Relaxed surfaces of ThVO4 (Cmc21)

Miller indices refer to the conventional cell with roughly a = 3.8 Å, b = 14.0 Å, c = 5.5 Å. A slab's termination, or an adsorbate's site, needn't be the most stable one. Unless it was free, the lattice is the bulk crystal's, which may come from another functional.

A (021) slab (48 O, 12 Th and 12 V atoms), relaxed in r2SCAN with the first 24 atoms held:
72
Lattice="7.8009 0 0 -1.9501 8.7483 0 0 0 27.7683" pbc="T T F"
O 0 1.883 12.011
O 3.901 1.883 12.011
V 1.95 1.847 12.19
V 5.85 1.847 12.19
O 1.95 3.669 12.608
O 5.851 3.669 12.608
O 0 7.043 13.36
O 3.901 7.043 13.36
O 1.951 1.008 13.731
O 5.851 1.008 13.731
Th 0 4.45 13.79
Th 3.9 4.45 13.79
Th 1.95 7.961 14.439
Th 5.851 7.961 14.439
O 1.95 5.623 14.477
O 5.851 5.623 14.477
O 1.95 3.271 15.317
O 5.85 3.271 15.317
O 0 1.376 15.679
O 3.9 1.376 15.679
V 1.95 1.557 15.695
V 5.851 1.557 15.695
O 0 8.294 15.757
O 3.901 8.294 15.757
O 2.003 7.521 7.695
O 5.901 7.521 7.694
V -0.231 7.648 8.054
V 3.672 7.647 8.054
O 1.948 0.633 8.348
O 5.849 0.633 8.35
O -0.006 3.714 9.142
O 3.894 3.714 9.142
O 0.003 6.594 9.427
O 3.905 6.593 9.427
Th -0.008 1.513 9.614
Th 3.893 1.513 9.615
Th 1.953 4.8 10.192
Th 5.853 4.8 10.192
O 1.946 2.494 10.32
O 5.846 2.495 10.32
O 1.957 0.12 11.09
O 5.857 0.12 11.09
O 1.953 6.94 11.438
O 5.854 6.94 11.439
O 0.002 5.155 11.504
O 3.902 5.155 11.504
V 0.007 7.152 11.482
V 3.908 7.152 11.481
O 0.003 5.06 16.161
O 3.903 5.061 16.161
V 1.959 5.05 16.357
V 5.859 5.05 16.357
O 1.943 6.857 16.84
O 5.844 6.856 16.84
O 1.958 1.385 17.546
O 5.858 1.385 17.546
O 1.973 4.135 17.884
O 5.873 4.134 17.884
Th -0.029 7.707 18.044
Th 3.871 7.707 18.044
Th 0.022 2.296 18.681
Th 3.923 2.296 18.681
O -0.009 0.041 18.831
O 3.891 0.041 18.831
O 2.268 6.268 19.498
O 6.168 6.269 19.498
V 1.93 4.623 19.684
V 5.83 4.623 19.684
O 0.15 4.411 19.846
O 4.051 4.411 19.847
O 2.061 2.657 19.943
O 5.961 2.656 19.943
